Relaxed structures: amorphous Fe72Co17P11

A learned potential made each cell by melting and quenching, and DFT then relaxed it at 0 K.

A cell of the glass, with its volume free (17 Co, 72 Fe and 11 P atoms), relaxed in r2SCAN:
100
Lattice="10.579 0 0 0 10.579 0 0 0 10.579" pbc="T T T"
Fe 8.188 7.298 0.177
Fe 3.819 5.157 0.352
Fe 9.887 3.682 0.515
Co 9.068 1.375 0.647
Co 6.091 8.67 0.578
Fe 7.168 3.157 0.719
Co 6.478 0.688 0.782
Co 6.183 5.987 0.876
Fe 0.086 6.141 1.087
Co 3.926 7.549 1.084
Fe 1.722 8.395 1.091
Fe 1.978 0.316 1.247
Fe 4.789 3.06 1.179
Fe 8.339 9.517 1.245
Fe 2.304 3.233 1.68
Fe 4.452 10.188 1.653
Fe 8.489 5.354 2.035
Fe 2.217 5.972 1.987
P 9.376 7.678 2.107
Fe 10.546 9.844 2.149
Co 0.381 1.805 2.226
P 4.671 5.907 2.497
Co 8.624 3.03 2.56
P 6.602 9.906 2.747
Fe 0.071 4.386 2.937
Fe 6.431 4.4 2.856
Fe 8.662 0.733 3.007
Fe 3.304 1.405 2.992
Fe 5.94 1.82 3.008
Fe 5.031 8.155 3.036
Co 7.266 7.018 3.194
Fe 2.64 9.354 3.309
Fe 4.126 3.85 3.494
Fe 0.755 7.853 3.456
Fe 8.736 9.052 3.946
P 2.014 4.69 3.976
Fe 3.118 6.833 4.113
Fe 4.735 10.425 4.125
Fe 9.5 6.488 4.188
Fe 10.098 2.345 4.37
Fe 0.596 10.543 4.389
Co 1.974 2.491 4.524
P 7.777 2.334 4.555
Fe 8.337 4.571 4.597
Fe 5.534 6.204 4.822
Co 6.892 0.384 4.887
Fe 6.478 8.677 4.942
Fe 6.01 3.729 5.217
Fe 4.445 1.98 5.386
Fe 1.109 6.315 5.435
Co 4.077 8.56 5.353
Fe 1.76 8.639 5.639
Fe 9.113 0.489 5.745
Fe 2.678 0.366 5.78
Fe 0.543 3.996 5.782
Fe 3.446 4.619 5.807
Fe 9.92 8.263 5.83
Co 7.754 6.958 5.909
Co 0.542 1.53 6.473
Fe 8.926 2.95 6.534
Co 5.216 10.292 6.504
P 7.407 4.708 6.795
Fe 9.666 5.63 6.842
Fe 3.277 6.862 6.86
Fe 2.493 2.728 7.026
Fe 7.694 9.562 6.994
Co 5.408 5.603 7.133
Fe 5.645 7.979 7.137
Fe 6.798 1.446 7.151
Fe 5.007 3.303 7.447
Fe 10.5 9.79 7.627
Fe 1.575 5.175 7.708
Fe 0.832 7.47 7.699
Fe 3.254 9.177 7.697
Fe 4.088 1.07 7.944
Fe 8.976 7.744 8.108
Fe 0.237 3.333 8.318
Fe 9.533 1.323 8.409
Fe 1.73 0.835 8.54
P 3.695 5.206 8.529
Fe 7.332 6.078 8.571
Fe 8.228 3.546 8.77
P 6.905 8.224 9.064
Fe 5.722 10.222 9.075
Fe 10.113 5.757 9.232
Co 3.16 3.158 9.338
Fe 4.838 7.174 9.343
P 1.551 9.124 9.268
Co 5.602 2.17 9.459
Fe 8.369 9.892 9.473
P 7.581 1.429 9.553
Fe 5.712 4.526 9.594
Fe 2.268 6.898 9.693
Fe 10.309 8.123 10.13
Fe 3.662 9.38 10.089
Fe 1.502 4.655 10.331
Fe 0.051 10.505 10.332
Fe 1.017 2.167 10.378
P 8.074 5.083 10.416
Fe 3.744 1.263 10.565

A cell of the glass, with its volume free (17 Co, 72 Fe and 11 P atoms), relaxed in r2SCAN:
100
Lattice="10.5796 0 0 0 10.5796 0 0 0 10.5796" pbc="T T T"
Fe 0.657 0.108 0.129
Fe 9.094 4.758 0.327
P 6.982 10.563 0.565
Fe 5.173 1.48 0.692
Fe 0.586 6.411 0.741
Fe 5.716 6.996 0.675
Fe 9.697 8.915 0.651
Fe 8.367 6.916 1.05
Co 2.969 2.817 1.182
Fe 4.902 4.12 1.16
Co 3.015 5.654 1.294
Fe 0.882 4.042 1.427
Fe 2.914 0.484 1.504
Fe 8.954 0.59 1.598
P 0.485 1.817 1.745
Fe 1.658 8.393 1.705
Co 4.143 8.512 1.782
Fe 7.058 5.06 1.933
Fe 7.139 8.736 2.001
Fe 8.886 3.021 2.112
P 6.583 2.678 2.167
Co 9.539 5.361 2.522
Co 0.652 10.286 2.645
Fe 5.531 10.404 2.587
Co 10.02 7.701 2.655
Fe 4.771 6.114 2.783
Fe 4.418 1.876 3.018
Fe 3.006 4.083 3.209
Fe 1.387 5.987 3.229
Co 7.813 7.072 3.524
P 3.035 7.605 3.534
Fe 9.123 9.648 3.503
Co 5.404 3.927 3.638
Fe 1.879 1.789 3.712
Fe 3.017 10.069 3.74
Fe 0.262 3.854 3.845
Fe 9.849 1.604 3.862
Fe 7.169 1.562 4.084
Fe 8.115 4.078 4.15
Fe 5.186 8.287 4.067
Fe 0.96 8.349 4.292
Fe 6.241 5.792 4.703
Fe 9.831 6.244 4.688
Co 7.031 9.582 4.685
Fe 4.988 0.231 5.151
Fe 3.7 2.48 5.24
Fe 3.872 5.994 5.166
Fe 0.613 10.472 5.285
P 8.696 0.3 5.354
Fe 2.135 4.195 5.501
P 7.3 7.57 5.651
Fe 3.115 8.554 5.682
Fe 6.105 3.4 5.763
Co 0.866 2.159 5.929
Fe 1.456 6.493 5.918
Fe 9.357 8.56 5.873
Fe 8.708 2.646 6.129
Co 10.202 4.366 6.055
Fe 7.974 5.155 6.429
Fe 2.817 0.313 6.461
Fe 5.336 8.189 6.5
Fe 6.908 1.088 6.627
Fe 1.045 8.717 7.01
Co 9.983 6.595 7.134
Fe 5.804 5.836 7.175
Co 9.533 0.422 7.296
Fe 4.771 1.847 7.304
Fe 4.032 4.222 7.266
Fe 3.453 6.543 7.585
Co 7.348 9.534 7.624
P 5.053 10.172 7.598
Fe 2.454 2.488 7.686
Co 1.231 4.683 7.7
Co 7.796 7.219 7.781
Fe 10.527 2.458 8.109
Fe 6.498 3.599 8.121
Fe 1.135 0.231 8.283
Fe 3.214 8.929 8.278
P 8.221 2.091 8.446
P 1.374 6.81 8.405
Fe 8.972 4.352 8.459
Fe 9.608 8.956 8.485
Fe 5.454 7.692 8.843
Fe 6.293 0.932 9.114
Fe 3.523 0.654 9.198
Fe 4.386 2.904 9.502
Fe 4.897 5.294 9.486
Fe 9.534 6.768 9.487
Fe 7.2 5.809 9.603
Fe 8.801 0.31 9.725
P 0.378 4.26 9.724
Fe 2.624 4.686 9.713
Co 0.983 8.421 9.723
Fe 7.5 8.542 9.916
Fe 1.667 2.226 10.004
Fe 3.247 7.196 10.126
Fe 9.743 2.405 10.44
Fe 5.05 9.518 10.444
Fe 7.125 3.161 10.512
P 2.744 9.456 10.498

A cell of the glass, with its volume free (17 Co, 72 Fe and 11 P atoms), relaxed in r2SCAN:
100
Lattice="10.5885 0 0 0 10.5885 0 0 0 10.5885" pbc="T T T"
Fe 0.305 2.857 0.13
Fe 7.328 4.077 0.113
Co 0.056 7.001 0.286
Co 4.041 1.598 0.49
Co 3.575 5.636 0.531
Fe 8.293 6.505 0.586
Fe 4.361 8.202 0.738
Fe 1.136 9.341 0.667
Fe 4.873 3.738 0.897
Co 9.181 8.783 0.923
Fe 10.018 0.652 1.021
Fe 5.921 6.004 1.172
Fe 6.297 1.867 1.408
Co 7.684 10.585 1.402
Fe 1.989 1.073 1.495
Fe 10.365 4.734 1.619
Fe 2.248 3.764 1.719
Fe 8.609 2.64 1.843
Fe 1.921 6.507 1.938
Fe 6.71 8.355 1.934
P 8.072 4.908 2.124
P 0.247 8.131 2.329
Fe 4.742 10.183 2.299
Fe 2.503 9.044 2.592
Fe 4.356 2.279 2.9
Fe 0.4 2.485 2.885
Fe 6.298 3.91 2.92
Fe 9.285 6.653 2.867
Fe 4.545 7.437 2.87
Fe 0.401 10.259 3.045
Fe 4.005 5.061 3.126
Co 8.598 8.994 3.361
P 6.852 10.538 3.412
Fe 8.976 0.979 3.514
Fe 6.783 6.235 3.626
Co 2.611 0.871 3.78
Fe 1.085 4.958 3.896
Fe 9.123 3.864 3.961
P 2.727 3.299 4.124
Fe 6.975 2.137 4.328
Fe 2.557 7.005 4.332
Fe 0.345 7.839 4.519
Fe 6.228 8.592 4.539
Co 3.802 9.113 4.533
Fe 5.03 0.589 4.596
P 0.52 1.089 4.852
Co 4.923 3.472 5.038
P 9.713 5.953 4.991
Co 4.728 6.76 5.123
Fe 1.731 9.66 5.342
Fe 9.704 9.961 5.3
Co 8.519 7.912 5.464
Fe 7.297 4.257 5.574
Fe 9.105 2.123 5.73
Fe 1.21 3.05 5.84
Fe 3.137 4.992 5.842
Fe 7.27 10.463 5.786
P 6.816 6.53 5.967
Fe 3.145 1.066 6.101
Co 1.033 5.963 6.276
Co 9.765 4.269 6.465
Fe 4.754 9.723 6.577
Fe 5.733 1.799 6.693
Fe 2.821 7.643 6.746
Fe 0.251 8.375 6.892
Co 0.345 0.544 7.117
P 5.625 4.324 7.13
Fe 8.968 6.317 7.239
Co 5.054 6.542 7.424
Fe 3.739 3.238 7.484
Fe 6.864 8.254 7.497
Fe 8.832 9.624 7.503
Fe 8.087 1.321 7.733
P 1.929 2.028 7.853
Fe 1.268 4.263 8.044
Fe 2.29 9.762 7.96
Fe 7.706 3.695 8.068
Fe 10.092 2.722 8.155
Fe 6.277 10.466 8.3
Fe 3.978 0.872 8.54
Fe 3.066 5.699 8.481
Fe 0.64 6.678 8.52
Fe 4.399 8.793 8.769
Fe 7.108 6.017 8.999
P 9.852 0.764 9.211
Fe 8.939 7.658 9.158
Fe 0.131 9.25 9.194
Fe 5.762 2.318 9.33
Co 5.184 4.594 9.278
Fe 9.527 4.907 9.429
Fe 1.459 0.901 9.686
P 4.892 6.745 9.659
Fe 2.925 3.242 9.825
Fe 8.176 10.001 9.775
Fe 2.364 7.668 9.887
Fe 6.631 8.22 10.101
Fe 8.049 1.857 10.158
Fe 1.384 5.145 10.351
Fe 3.237 10.075 10.529
Co 5.685 10.408 10.564

A cell of the glass, with its volume free (17 Co, 72 Fe and 11 P atoms), relaxed in r2SCAN:
100
Lattice="10.5707 0 0 0 10.5707 0 0 0 10.5707" pbc="T T T"
Co 9.912 6.281 0.011
Fe 9.057 10.27 0.049
P 10.26 1.674 0.134
Fe 6.066 7.177 0.205
Fe 4.378 1.92 0.292
Fe 2.503 9.051 0.49
Fe 9.342 3.79 0.605
Fe 2.055 6.127 0.586
Fe 8.343 7.922 0.608
Fe 4.803 4.937 0.679
Fe 6.723 3.195 1.085
Fe 0.197 8.419 1.077
P 6.845 9.669 1.109
Fe 2.278 3.664 1.213
Fe 8.534 1.449 1.656
Fe 7.806 5.547 1.659
Fe 3.98 7.335 1.653
Fe 0.458 0.166 1.832
Fe 5.959 1.117 2.089
Fe 0.141 5.213 2.127
Fe 4.726 9.615 2.137
Fe 2.969 1.173 2.171
Co 0.498 2.498 2.234
Fe 4.409 3.289 2.366
Co 9.464 7.225 2.611
Fe 6.73 7.743 2.612
Co 3.001 5.346 2.692
Fe 8.595 9.727 2.673
Fe 2.254 9.401 2.807
Fe 8.853 3.506 2.865
Co 5.579 5.658 2.873
Fe 1.484 7.228 2.879
Fe 6.474 3.535 3.523
Co 2.158 3.163 3.725
Fe 8.167 5.675 3.925
Fe 0.028 9.227 3.934
Fe 9.882 1.314 3.991
Fe 4.105 7.692 3.959
Fe 7.422 1.428 4.136
Fe 4.632 1.649 4.125
Fe 6.313 9.571 4.199
P 3.919 9.994 4.215
Co 0.032 4.144 4.366
Fe 1.843 0.779 4.455
P 8.437 7.961 4.515
Fe 4.088 4.454 4.632
P 2.444 6.361 4.78
Fe 10.558 6.499 4.877
Fe 6.273 7.158 4.914
Fe 8.413 3.616 5.226
Fe 8.541 10.137 5.221
Fe 6.25 4.893 5.437
Fe 2.076 9.06 5.452
Fe 0.604 2.399 5.894
Fe 3.125 2.556 5.91
Fe 5.89 2.62 5.982
Co 4.836 8.8 6.135
Fe 0.045 0.093 6.178
Co 6.487 0.316 6.175
Fe 4.016 0.366 6.209
Fe 1.783 4.71 6.174
Fe 8.471 6.061 6.3
Co 4.094 6.48 6.396
Fe 9.699 8.253 6.501
Fe 8.656 1.762 6.558
Co 1.64 7.171 6.756
Fe 7.221 8.581 6.77
P 6.255 6.364 7.099
Fe 9.923 3.905 7.168
Fe 4.336 4.205 7.249
Fe 1.995 0.685 7.457
Fe 7.28 4.166 7.617
P 0.843 9.07 7.655
Co 1.905 3.185 7.913
Fe 10.491 6.21 7.892
Fe 8.738 10.355 7.939
P 6.8 1.634 7.978
Fe 3.127 8.787 8.056
Fe 4.089 1.878 8.198
Co 5.402 10.358 8.162
Fe 2.652 5.769 8.348
Fe 10.518 1.728 8.363
Co 5.332 7.917 8.368
Fe 7.903 6.851 8.687
Co 5.189 5.624 8.92
P 9.138 4.778 9.052
Co 9.632 8.437 9.117
Fe 5.757 3.231 9.3
Co 8.398 2.512 9.36
Fe 1.281 7.542 9.427
Fe 7.135 9.14 9.394
P 3.259 0.159 9.488
Fe 3.358 3.871 9.624
Fe 0.804 10.262 9.65
Fe 0.874 4.55 9.672
P 3.742 7.183 9.908
Fe 7.21 4.977 10.096
Fe 6.727 0.946 10.238
Fe 1.905 1.851 10.199
Fe 4.832 9.317 10.356
